Relaxed structures: amorphous SiO2/HfO2 with an oxide layer of 75% U and 25% Nd

Each slab has the added oxide between SiO2 below and HfO2 above. Learned potentials melted, quenched and relaxed it. DFT then relaxed only its middle, for up to 12 steps.

A slab (Hf24Nd2O117Si24U6), relaxed in r2SCAN:
173
Lattice="10.5 0 0 0 10.5 0 0 0 31" pbc="T T F"
O 6.931 1.698 5.5
O 6.355 4.455 5.729
O 7.755 9.486 5.724
O 8.863 3.273 5.849
O 6.727 7.056 5.999
Si 7.271 3.165 6.144
O 9.401 7.14 6.087
Si 6.895 0.259 6.301
O 0.881 2.665 6.337
O 5.298 10.439 6.303
O 4.234 6.1 6.414
Si 8.002 7.991 6.386
Si 5.842 5.8 6.545
O 1.516 6.285 6.552
O 3.029 1.208 6.921
O 3.01 3.944 6.944
Si 10.006 3.238 6.986
Si 2.876 5.554 7.137
Si 10.464 6.344 7.093
Si 2.219 2.569 7.255
O 10.113 4.796 7.432
Si 4.367 0.51 7.507
O 7.133 3.147 7.756
O 7.339 0.576 7.86
O 8.03 8.326 7.97
O 6.109 5.636 8.132
O 9.803 2.257 8.304
O 5.075 1.674 8.409
O 10.271 7.116 8.517
O 4.183 9.731 8.469
Si 6.678 1.872 8.627
O 2.779 5.827 8.737
O 1.797 2.549 8.835
Si 8.895 7.682 9.175
Si 0.373 2.312 9.504
Si 6.295 5.881 9.693
O 7.732 6.664 9.881
O 7.246 2.085 10.126
Si 3.254 6.57 10.109
O 2.942 8.153 10.076
Si 4.007 9.395 10.057
O 4.889 6.462 10.292
O 0.232 0.973 10.381
O 0.211 3.613 10.437
O 9.336 8.61 10.416
O 6.299 4.46 10.455
O 3.296 0.191 10.776
O 5.345 9.062 10.845
Si 7.19 3.349 11.16
O 2.438 5.955 11.38
O 8.503 4.166 11.649
Si 10.041 3.75 11.885
Si 0.253 0.963 12.002
Si 9.725 8.536 11.989
Si 3.137 0.557 12.334
O 0.383 7.429 12.255
O 1.726 1.309 12.547
O 9.874 2.239 12.518
O 6.608 2.743 12.527
O 10.289 9.999 12.469
Si 1.355 6.159 12.589
O 0.37 4.85 12.704
O 4.235 1.625 12.895
Nd 6.021 8.453 12.878
O 6.461 0.095 13.019
O 8.452 8.332 12.972
Si 5.826 1.503 13.243
O 3.166 9.727 13.26
O 2.098 6.332 14.012
O 6.927 5.014 14.18
O 4.405 7.462 14.264
O 5.969 2.02 14.782
Si 3.506 6.269 14.914
O 0.068 2.965 14.972
O 0.974 8.796 14.952
U 7.554 3.605 15.099
O 3.991 4.765 15.056
O 9.536 0.327 15.189
U 9.064 9.014 15.216
U 2.702 9.356 15.335
O 8.776 7.214 15.382
O 7.069 9.309 15.586
O 4.367 10.179 15.603
O 2.041 0.941 15.657
Nd 3.994 2.691 15.917
O 8.962 4.877 16.059
U 0.24 1.921 16.396
O 3.23 6.969 16.424
O 8.411 2.345 16.465
O 6.314 3.741 16.672
O 1.954 3.453 16.964
O 0.702 5.894 17.141
Hf 5.919 10.111 17.095
O 9.799 8.574 17.27
O 5.255 1.51 17.507
U 9.206 6.191 17.505
O 1.922 9.224 17.499
O 0.268 0.836 17.887
Si 1.336 4.588 17.93
O 7.354 6.696 17.957
O 7.421 0.345 18.074
Hf 7.11 2.326 18.138
O 4.82 8.816 18.051
Hf 3.864 7.111 18.379
O 0.017 3.927 18.599
O 8.072 4.344 18.617
O 4.771 5.211 18.571
U 0.552 9.191 18.896
O 2.35 5.125 19.039
O 9.754 7.076 19.317
Hf 6.583 5.476 19.411
O 2.31 7.617 19.544
O 8.641 2.052 19.638
O 2.578 2.329 19.703
O 5.818 3.142 19.794
O 5.579 7.229 19.897
Hf 3.786 3.899 19.961
O 9.596 9.777 20.121
O 1.614 10.185 20.261
Hf 9.516 3.847 20.379
O 8.058 5.3 20.923
O 4.407 0.126 20.962
O 0.264 5.348 21.145
O 7.005 0.035 21.153
Hf 8.907 0.92 21.237
Hf 2.62 1.094 21.183
Hf 5.589 8.748 21.178
Hf 5.819 1.66 21.324
O 3.535 5.214 21.336
Hf 2.053 6.519 21.259
Hf 9.213 6.943 21.323
O 0.01 2.379 21.509
O 7.479 7.975 21.747
O 7.575 2.53 21.834
O 4.017 2.608 21.767
O 0.469 7.877 21.781
O 3.861 8.022 21.82
O 2.178 1.371 23.403
O 5.681 1.372 23.402
O 9.176 1.365 23.4
O 2.172 6.62 23.4
O 5.679 6.622 23.398
O 9.181 6.615 23.398
O 2.179 3.896 23.591
O 5.678 3.898 23.589
O 9.178 3.891 23.594
O 2.178 9.146 23.592
O 5.678 9.148 23.589
O 9.18 9.143 23.591
Hf 0.428 2.777 23.883
Hf 3.928 2.781 23.883
Hf 7.427 2.778 23.884
Hf 0.428 8.026 23.884
Hf 3.927 8.032 23.881
Hf 7.427 8.029 23.879
Hf 2.179 0.113 24.984
Hf 5.679 0.114 24.983
Hf 9.178 0.111 24.983
Hf 2.178 5.364 24.982
Hf 5.678 5.365 24.98
Hf 9.178 5.363 24.983
O 0.426 1.403 25.355
O 3.928 1.405 25.354
O 7.429 1.405 25.358
O 0.429 4.212 25.409
O 3.929 4.215 25.409
O 7.425 4.215 25.409
O 0.425 6.653 25.359
O 3.926 6.656 25.35
O 7.427 6.656 25.35
O 0.429 9.462 25.411
O 3.929 9.464 25.41
O 7.427 9.463 25.406

A slab (Hf24Nd2O117Si24U6), relaxed in r2SCAN:
173
Lattice="10.5 0 0 0 10.5 0 0 0 31" pbc="T T F"
O 0.493 5.216 5.405
O 2.573 7.153 5.593
O 10.473 7.84 5.848
O 10.097 2.412 6.008
Si 1.056 6.641 6.03
O 5.292 7.533 6.112
O 3.752 9.564 6.145
O 7.954 8.522 6.258
Si 0.107 3.94 6.397
Si 3.743 7.962 6.445
O 7.368 5.939 6.473
O 5.491 1.182 6.611
Si 6.806 7.455 6.728
O 10.063 10.273 6.735
Si 9.496 8.738 6.8
O 2.925 1.389 6.884
Si 4.159 0.345 7.037
O 8.011 1.134 7.145
Si 9.605 1.288 7.117
O 1.523 3.655 7.101
O 6.892 3.44 7.265
O 9.396 4.462 7.335
Si 6.64 1.864 7.542
Si 7.82 4.749 7.498
O 1.114 6.364 7.622
Si 2.595 2.684 7.774
O 3.295 7.754 8.009
O 3.906 3.559 8.094
O 6.683 7.696 8.34
O 9.544 8.254 8.361
O 10.08 1.79 8.611
O 5.128 5.672 8.562
O 4.412 10.347 8.573
Si 2.109 6.927 8.754
O 7.615 5.301 9.016
O 6.284 1.548 9.108
O 2.072 2.208 9.211
Si 4.027 4.717 9.214
Si 6.416 6.373 9.224
O 2.707 5.618 9.483
Si 5.317 0.407 9.827
Si 0.652 1.886 9.83
O 1.179 7.743 9.804
Si 10.081 8.068 9.863
O 6.01 9.551 10.416
O 4.553 4.228 10.64
O 1.065 0.574 10.655
O 6.122 6.849 10.717
O 9.783 9.409 10.694
O 9.251 7.025 10.819
O 0.248 2.982 10.931
O 4.591 1.047 11.155
Si 5.956 8.3 11.42
Si 0.209 10.256 11.719
O 2.399 4.024 12.089
Si 3.993 4.255 12.164
Si 8.668 7.385 12.308
O 7.32 8.339 12.321
Si 1.012 3.243 12.354
O 4.669 8.235 12.376
O 9.624 0.641 12.556
O 6.65 0.843 12.701
Si 5.101 1.459 12.674
O 1.255 9.405 12.651
O 4.885 3.066 12.828
O 4.175 5.681 12.89
O 8.565 5.988 13.105
O 1.454 1.925 13.202
O 10.419 4.083 13.165
O 9.489 8.446 13.235
Si 4.279 7.153 13.566
U 8.152 10.422 13.838
Si 9.825 5.345 13.938
O 0.516 6.488 13.907
O 4.408 0.896 14.067
O 2.915 7.721 14.264
U 0.91 8.422 14.433
O 5.508 7.096 14.628
O 6.658 9.487 15.03
O 3.07 3.348 15.103
O 9.476 10.087 15.126
O 7.355 1.373 15.193
U 2.244 1.766 15.19
O 1.606 10.332 15.349
O 9.47 4.981 15.441
O 0.577 2.706 15.864
O 8.467 7.497 15.973
U 5.657 0.644 16.053
O 0.631 7.966 16.327
U 6.604 7.5 16.403
O 3.695 0.472 16.736
O 5.413 2.477 16.808
Hf 0.215 4.429 16.931
O 5.394 6.244 17.218
O 5.49 9.082 17.242
O 1.84 5.342 17.253
O 1.157 1.188 17.733
O 6.83 0.591 17.835
Hf 9.623 7.706 17.897
U 1.885 9.947 17.889
O 9.61 5.711 18.148
O 2.679 8.305 18.257
O 10.269 9.623 18.281
O 7.694 8.119 18.366
Nd 9.038 1.328 18.45
O 3.263 2.75 18.511
Nd 3.498 5.861 18.611
O 0.008 3.397 18.735
Hf 5.236 2.398 18.814
Hf 6.309 9.508 19.215
O 7.196 2.781 19.368
O 2.422 0.266 19.748
Hf 1.708 2.338 19.651
O 0.209 7.293 19.697
O 5.201 7.899 19.694
O 5.027 0.604 19.799
O 4.919 4.198 19.86
Hf 10.352 5.197 20.101
O 7.983 10.278 20.113
O 10.393 1.344 20.366
O 1.882 4.27 20.379
O 8.593 4.903 20.787
O 2.9 6.6 20.797
Hf 7.19 3.566 21.198
Hf 3.78 0.311 21.447
O 2.848 2.182 21.445
Hf 1.192 7.764 21.408
Hf 9.181 0.395 21.54
Hf 3.799 4.073 21.549
Hf 4.492 7.622 21.521
O 2.852 9.033 21.65
O 8.235 2.143 21.868
O 5.362 2.694 21.954
O 5.209 5.748 22.025
O 0.427 6.01 21.961
O 0.052 9.373 21.982
O 5.368 9.484 21.97
O 4.085 0.629 23.638
O 9.336 0.626 23.634
O 4.085 4.133 23.64
O 9.337 4.128 23.63
O 4.085 7.629 23.641
O 9.334 7.627 23.631
O 1.365 0.626 23.837
O 6.615 0.625 23.824
O 1.366 4.125 23.834
O 6.615 4.126 23.825
O 1.365 7.628 23.836
O 6.612 7.624 23.832
Hf 0.253 2.375 24.119
Hf 5.5 2.375 24.115
Hf 0.253 5.876 24.116
Hf 5.498 5.873 24.123
Hf 0.252 9.375 24.119
Hf 5.5 9.376 24.118
Hf 2.839 0.626 25.225
Hf 8.086 0.624 25.216
Hf 2.838 4.125 25.227
Hf 8.088 4.123 25.215
Hf 2.838 7.626 25.227
Hf 8.089 7.622 25.217
O 4.135 2.379 25.592
O 6.942 2.373 25.639
O 9.383 2.378 25.59
O 1.692 5.876 25.646
O 4.135 5.877 25.602
O 6.943 5.871 25.645
O 9.384 5.873 25.587
O 4.137 9.378 25.596
O 6.943 9.377 25.64
O 9.384 9.372 25.59
O 1.693 2.376 25.651
O 1.694 9.376 25.65

A slab (Hf24Nd2O117Si24U6), relaxed in r2SCAN:
173
Lattice="10.5 0 0 0 10.5 0 0 0 30" pbc="T T F"
O 1.396 0.926 5.095
O 4.021 1.155 5.136
O 2.792 8.955 5.141
O 6.609 2.054 5.29
O 0.823 3.657 5.4
O 9.337 1.757 5.542
Si 2.76 0.124 5.555
O 4.261 6.503 5.592
O 4.731 3.863 5.665
Si 0.438 2.083 5.785
Si 5.057 2.26 5.823
O 1.676 6.366 5.989
Si 2.963 7.455 5.972
O 9.622 5.495 6.201
Si 7.914 2.068 6.295
Si 0.707 5.04 6.339
Si 5.08 5.308 6.39
O 6.716 5.609 6.403
O 8.079 3.522 6.999
Si 8.201 5.135 6.972
O 2.84 0.066 7.174
O 0.707 1.94 7.367
O 5.08 1.998 7.436
O 3.342 8.028 7.449
O 7.493 1.018 7.486
O 5.368 9.921 7.749
O 1.086 4.467 7.851
O 4.499 5.243 7.919
Si 3.788 9.513 7.942
Si 6.01 0.874 8.165
O 8.447 5.785 8.429
Si 0.792 3.009 8.57
O 2.1 2.586 9.388
O 9.993 2.902 9.52
Si 4.209 5.263 9.527
O 9.3 8.079 9.473
O 3.454 9.604 9.491
O 6.07 1.074 9.743
Si 9.046 6.487 9.765
O 9.884 0.254 9.878
O 2.705 5.748 9.978
O 4.355 3.745 10.095
O 10.492 5.879 10.236
O 5.359 6.125 10.278
Si 9.192 9.377 10.429
Si 9.693 1.716 10.591
Si 3.186 2.75 10.555
O 7.638 9.716 10.651
O 3.77 1.309 10.943
Si 1.45 6.232 10.916
O 7.926 6.341 10.945
Si 3.253 10.292 10.908
Si 6.991 0.669 11.012
O 8.17 1.796 11.115
O 1.584 7.834 11.061
O 1.698 10.322 11.34
Si 6.4 6.331 11.509
O 2.392 3.331 11.844
O 0.137 1.936 11.881
O 9.916 9.061 11.871
Si 1.036 9.009 12.016
O 4.005 9.36 11.955
O 6.038 7.737 12.235
O 6.255 0.526 12.405
O 1.478 5.746 12.467
O 6.231 5.187 12.673
Si 1.326 2.561 12.772
Si 4.757 8.401 12.972
O 2.22 1.449 13.608
O 1.492 8.949 13.585
O 3.825 7.296 13.731
O 0.621 3.479 13.905
O 5.916 2.667 13.986
O 10.344 0.353 14.324
O 5.143 9.31 14.285
Hf 6.282 0.679 14.388
O 3.368 4.552 14.4
U 5.854 4.533 14.608
U 1.85 5.627 14.569
O 8.479 4.333 14.863
O 7.484 9.336 14.88
U 1.68 0.049 15.002
O 0.27 6.558 15.052
O 8.097 1.237 15.179
O 5.931 6.44 15.437
U 9.552 2.889 15.469
Hf 4.449 7.737 15.71
U 9.016 9.72 15.797
O 3.079 9.5 15.899
O 5.368 0.93 16.117
O 2.889 6.605 16.134
O 5.615 3.96 16.305
O 0.677 4.282 16.389
O 0.313 9.44 16.419
O 10.487 1.635 16.548
O 2.508 1.346 16.579
Nd 9.53 5.804 17.07
O 8.563 7.969 17.126
Hf 4.089 0.306 17.334
O 8.626 3.442 17.264
O 4.884 8.8 17.427
O 8.379 10.316 17.762
Nd 1.728 3.016 18.1
O 3.892 1.762 18.901
O 7.226 5.198 18.881
O 0.011 7.069 18.85
O 10.15 4.427 19.072
O 3.126 7.2 19.142
U 8.336 8.77 19.075
O 3.038 9.787 19.071
Hf 8.228 3.543 19.207
O 6.638 7.633 19.15
O 6.312 10.159 19.244
O 3.528 4.14 19.263
O 10.297 9.69 19.285
O 6.294 2.689 19.456
Hf 1.46 8.351 19.541
Hf 4.805 8.494 19.471
Si 4.726 3.105 19.894
O 1.301 1.676 20.054
O 8.579 1.793 20.303
Hf 3.111 0.653 20.619
Hf 3.216 5.751 20.615
Hf 10.312 5.773 20.599
Hf 6.818 6.067 20.602
O 8.588 7.191 20.617
Hf 10.217 0.626 20.678
Hf 6.628 0.926 20.664
O 4.948 6.961 20.851
O 5.063 4.434 21.022
O 1.429 7.081 21.02
O 8.328 9.903 21.032
O 4.712 1.928 21.128
O 1.474 4.587 21.095
O 8.431 4.596 21.098
O 1.466 9.816 21.146
O 4.717 9.789 21.11
O 3.177 0.461 22.748
O 6.667 0.461 22.749
O 10.167 0.461 22.746
O 3.175 5.71 22.747
O 6.669 5.712 22.747
O 10.171 5.712 22.746
O 3.174 3.18 22.937
O 6.676 3.181 22.939
O 10.171 3.181 22.935
O 3.171 8.431 22.947
O 6.665 8.43 22.948
O 10.167 8.432 22.95
Hf 1.423 4.295 23.224
Hf 4.924 4.298 23.224
Hf 8.423 4.296 23.226
Hf 1.419 9.543 23.23
Hf 4.919 9.548 23.236
Hf 8.416 9.544 23.233
Hf 3.171 1.709 24.331
Hf 6.671 1.71 24.333
Hf 10.17 1.708 24.329
Hf 3.17 6.956 24.335
Hf 6.666 6.955 24.337
Hf 10.168 6.955 24.336
O 1.419 0.409 24.703
O 4.92 0.413 24.712
O 8.417 0.41 24.705
O 1.42 2.851 24.749
O 1.419 5.656 24.702
O 4.92 5.658 24.706
O 8.42 5.658 24.704
O 4.922 2.856 24.75
O 8.424 2.853 24.755
O 1.419 8.099 24.758
O 4.916 8.102 24.765
O 8.415 8.1 24.76

A slab (Hf24Nd2O117Si24U6), relaxed in r2SCAN:
173
Lattice="10.5 0 0 0 10.5 0 0 0 30" pbc="T T F"
O 1.267 0.123 5.116
O 0.49 7.967 5.221
O 6.557 0.323 5.311
O 2.345 2.781 5.288
O 3.813 0.568 5.428
O 9.202 10.196 5.357
O 9.549 5.747 5.609
Si 2.338 1.19 5.746
O 5.148 8.707 5.717
Si 0.176 9.542 5.689
O 1.743 5.409 5.774
O 7.135 4.186 5.934
O 4.388 4.452 6.002
Si 0.481 6.482 6.007
O 7.004 6.656 6.03
Si 5.132 10.328 5.974
Si 2.765 4.144 6.144
Si 7.849 10.387 6.242
Si 8.097 5.47 6.31
Si 6.256 7.944 6.649
Si 5.749 4.013 6.825
O 7.51 8.94 6.913
O 1.971 1.234 7.33
O 0.181 9.492 7.303
O 5.652 2.505 7.379
O 7.8 0.941 7.503
O 5.297 0.058 7.599
O 0.517 6.892 7.581
O 2.685 3.723 7.714
O 8.501 5.274 7.885
O 5.387 7.601 7.979
Si 6.307 1.23 8.151
O 5.978 4.854 8.216
Si 0.326 8.301 8.371
Si 2.272 2.344 8.459
Si 7.37 5.037 9.049
O 9.31 8.124 8.989
Si 4.602 8.027 9.342
O 3.562 1.821 9.377
O 3.603 9.326 9.371
O 1.084 2.465 9.535
O 6.132 1.182 9.733
O 3.681 6.735 9.716
O 1.164 8.76 9.673
O 7.5 3.746 10.021
O 7.505 6.375 9.955
O 2.674 4.341 10.311
Si 8.734 7.393 10.282
Si 4.741 1.595 10.493
O 5.697 8.35 10.472
Si 1.541 3.292 10.892
Si 3.192 5.756 10.885
O 9.856 0.658 10.963
O 9.919 6.61 11.009
U 2.333 9.983 10.96
O 5.304 2.845 11.383
O 0.289 4.185 11.409
O 8.156 8.493 11.351
O 4.152 0.478 11.496
Si 6.954 3.248 11.496
O 1.912 6.263 11.758
Si 6.566 8.447 11.811
O 4.418 5.446 11.885
Si 0.389 5.725 11.901
O 3.061 8.633 11.905
O 2.212 2.356 11.978
O 7.807 2.042 12.091
O 6.863 4.58 12.425
U 9.16 0.355 12.586
O 6.413 9.828 12.6
O 6.297 7.145 12.733
O 1.036 10.096 12.751
Si 5.715 5.652 12.866
O 10.459 5.84 13.443
Nd 3.791 3.125 13.671
O 9.954 1.871 13.938
O 3.281 0.964 14.127
O 5.738 1.613 14.091
O 8.763 9.97 14.154
O 5.121 5.224 14.286
U 5.131 10.333 14.357
O 1.188 3.704 14.644
O 3.552 8.986 14.606
Hf 1.906 10.051 14.667
Si 0.391 5.163 14.834
O 6.322 8.671 15.142
Si 10.356 2.794 15.173
O 9.547 4.311 15.446
O 1.232 6.141 15.743
O 8.833 6.992 15.671
O 0.769 8.891 15.859
O 3.854 3.396 15.991
O 4.875 0.23 16.339
U 7.914 8.583 16.343
O 2.096 0.743 16.372
O 10.386 2.048 16.566
Nd 4.754 5.61 16.558
O 7.432 10.39 16.829
Hf 3.829 1.742 17.024
O 6.736 4.139 16.989
Hf 8.26 5.366 17.039
O 6.833 6.789 17.12
U 1.033 7.563 17.412
O 2.86 7.097 17.552
O 9.572 8.227 17.787
O 10.269 5.516 17.867
Hf 0.82 0.944 18
O 5.385 1.893 18.495
O 1.576 9.413 18.478
O 4.575 4.706 18.61
O 9.431 0.28 18.673
O 2.754 1.613 18.736
O 7.337 8.867 18.848
Hf 6.976 0.421 18.877
Hf 6.432 3.669 19.051
O 8.223 4.827 19.052
O 0.276 2.524 19.233
O 7.777 2.155 19.541
O 1.719 5.063 19.527
U 10.389 4.715 19.765
O 0.345 7.488 19.843
Hf 9.264 8.827 19.846
O 5.491 10.282 20.065
O 5.303 6.689 20.323
Hf 4.017 1.731 20.38
Hf 3.848 5.231 20.4
Hf 9.537 1.461 20.503
Hf 6.252 8.327 20.543
Hf 1.834 8.845 20.509
O 5.362 3.486 20.684
O 0.187 10.156 20.702
O 8.104 10.408 20.85
O 2.959 0.008 20.946
O 2.823 7.079 20.923
O 8.094 7.463 20.857
O 2.937 3.353 20.952
O 9.44 3.537 21.043
O 1.411 1.729 22.565
O 6.658 1.735 22.57
O 1.403 5.233 22.569
O 6.655 5.229 22.555
O 1.404 8.724 22.571
O 6.658 8.725 22.564
O 3.936 1.727 22.764
O 9.184 1.731 22.758
O 3.929 5.229 22.757
O 9.182 5.232 22.768
O 3.933 8.727 22.758
O 9.183 8.732 22.771
Hf 2.819 3.478 23.048
Hf 8.068 3.482 23.049
Hf 8.07 6.98 23.049
Hf 2.82 10.478 23.05
Hf 2.814 6.979 23.052
Hf 8.071 10.482 23.054
Hf 0.155 1.731 24.147
Hf 5.405 5.228 24.14
Hf 5.404 8.726 24.146
Hf 5.404 1.729 24.153
Hf 0.153 5.23 24.156
Hf 0.156 8.73 24.158
O 1.448 3.482 24.52
O 6.698 3.485 24.521
O 1.447 6.981 24.53
O 6.697 6.975 24.517
O 1.448 10.48 24.52
O 6.697 10.478 24.521
O 4.257 3.48 24.574
O 9.506 3.479 24.578
O 4.257 6.978 24.573
O 9.505 6.981 24.583
O 4.257 10.476 24.577
O 9.508 10.487 24.582

A slab (Hf24Nd2O117Si24U6), relaxed in r2SCAN:
173
Lattice="10.5 0 0 0 10.5 0 0 0 31" pbc="T T F"
O 7.506 3.908 5.466
O 10.264 2.8 5.743
O 5.923 6.235 5.656
Si 6.281 4.722 6.227
Si 8.931 3.667 6.252
O 4.933 3.802 6.299
O 3.517 6.931 6.285
O 5.306 8.948 6.298
O 1.143 0.468 6.373
O 2.437 2.69 6.38
Si 5.055 7.336 6.521
O 4.754 1.205 6.591
O 9.44 5.187 6.562
Si 0.943 2.064 6.659
O 1.452 8.335 6.779
Si 3.985 2.627 6.928
O 1.377 5.684 7.104
Si 2.263 7.018 7.288
Si 4.836 10.209 7.256
Si 1.723 9.815 7.358
O 8.547 2.899 7.635
O 6.855 5.044 7.716
O 3.308 9.922 7.683
Si 10.419 5.594 7.783
O 5.298 7.05 8.108
O 0.447 2.175 8.228
O 3.798 2.827 8.533
O 10.167 6.987 8.56
O 5.816 10.239 8.562
Si 6.586 6.3 8.701
Si 9.658 3 8.813
O 7.691 7.498 8.766
O 1.031 9.946 8.78
O 2.628 7.058 8.868
O 10.247 4.505 8.965
Si 9.075 7.609 9.572
O 2.68 4.686 9.942
Si 3.273 3.19 10.004
O 9.402 9.137 9.976
O 9.131 2.311 10.144
Si 5.511 9.486 10.113
O 6.487 5.684 10.186
Si 2.799 7.982 10.22
O 3.884 9.203 10.177
Si 0.416 9.658 10.213
O 2.05 2.237 10.486
O 5.969 8.052 10.832
O 1.368 8.497 10.775
O 8.993 6.786 10.942
O 6.223 0.052 11.113
O 4.444 3.212 11.165
O 0.452 0.351 11.273
Si 2.238 5.479 11.287
O 0.662 5.555 11.319
O 3.081 6.859 11.336
Si 6.202 6.575 11.536
Si 9.003 2.721 11.707
O 8.753 4.314 11.701
Si 1.239 1.667 11.765
Si 9.665 5.655 11.865
O 7.846 1.79 12.334
O 5.115 5.604 12.265
O -0.001 2.562 12.393
Si 4.319 4.242 12.45
Si 6.779 0.57 12.554
O 2.726 4.601 12.558
O 7.202 6.733 12.801
O 2.343 1.502 12.916
O 5.469 1.031 13.386
O 9.779 5.943 13.454
O 7.489 9.966 13.527
O 4.626 3.513 13.856
U 3.792 1.706 14.404
O 7.983 4.098 14.361
U 7.976 5.924 14.636
O 3.738 7.564 14.682
O 0.422 9.576 14.937
O 3.221 10.39 14.889
Si 7.398 9.409 15.062
O 8.312 8.029 15.183
O 1.692 5.238 15.448
U 0.343 3.906 15.51
O 2.198 2.51 15.593
O 5.882 9.242 15.581
O 6.24 5.754 15.7
O 9.762 2.547 15.981
O 9.542 5.388 16.1
U 3.79 8.689 16.06
O 4.84 1.818 16.24
O 8.208 10.339 16.164
U 10.271 8.964 16.47
O 1.693 7.732 16.726
Nd 6.828 1.522 17.251
Hf 2.392 5.892 17.338
O 4.124 6.991 17.424
O 3.876 4.487 17.503
Hf 5.654 5.565 17.569
O 3.721 9.914 17.601
O 1.059 4.098 17.689
Nd 3.096 2.302 17.789
O 0.753 10.203 17.759
O 6.937 3.835 17.935
O 6.898 7.133 18.082
O 9.436 8.324 18.099
O 6.325 10.204 18.544
Hf 7.522 8.725 18.944
O 4.951 1.585 19.341
O 1.845 6.045 19.327
O 9.389 2.972 19.454
O 2.343 0.778 19.614
O 9.361 5.579 19.631
Hf 4.312 10.008 19.575
O 9.295 0.054 19.712
Hf 7.668 4.371 19.703
O 5.879 5.37 19.719
O 2.368 3.409 19.806
U 0.555 4.222 19.775
Hf 0.776 9.878 19.788
O 5.383 8.416 20.146
O 2.654 8.749 20.104
O 7.795 8.004 20.793
O 7.379 2.877 20.936
O 0.321 8.146 20.87
Hf 9.125 1.47 21.084
Hf 5.859 6.784 21.123
Hf 2.214 7.056 21.059
Hf 9.337 6.875 21.244
Hf 2.442 1.94 21.285
Hf 5.638 1.871 21.25
O 0.509 2.928 21.374
O 4.128 0.335 21.571
O 0.576 0.421 21.594
O 0.616 5.646 21.618
O 7.612 5.582 21.639
O 3.975 6.191 21.57
O 7.454 0.501 21.704
O 4.103 2.978 21.7
O 2.293 1.565 23.303
O 5.794 1.568 23.303
O 9.294 1.563 23.305
O 2.292 6.812 23.288
O 5.79 6.816 23.287
O 9.296 6.812 23.291
O 2.293 4.282 23.488
O 5.795 4.287 23.49
O 9.297 4.283 23.486
O 2.292 9.537 23.495
O 5.794 9.541 23.498
O 9.293 9.537 23.494
Hf 0.543 0.151 23.786
Hf 4.043 0.151 23.786
Hf 7.544 0.153 23.788
Hf 0.545 5.399 23.769
Hf 4.043 5.398 23.769
Hf 7.547 5.399 23.767
Hf 2.294 2.814 24.886
Hf 5.795 2.817 24.885
Hf 9.296 2.817 24.885
Hf 2.292 8.058 24.877
Hf 5.793 8.059 24.877
Hf 9.293 8.06 24.878
O 0.546 6.763 25.246
O 4.042 6.762 25.245
O 7.542 6.764 25.24
O 0.547 1.518 25.262
O 4.045 1.517 25.261
O 7.545 1.519 25.262
O 0.544 3.961 25.304
O 4.043 3.96 25.302
O 7.547 3.962 25.3
O 0.541 9.205 25.308
O 4.041 9.203 25.306
O 7.544 9.205 25.31
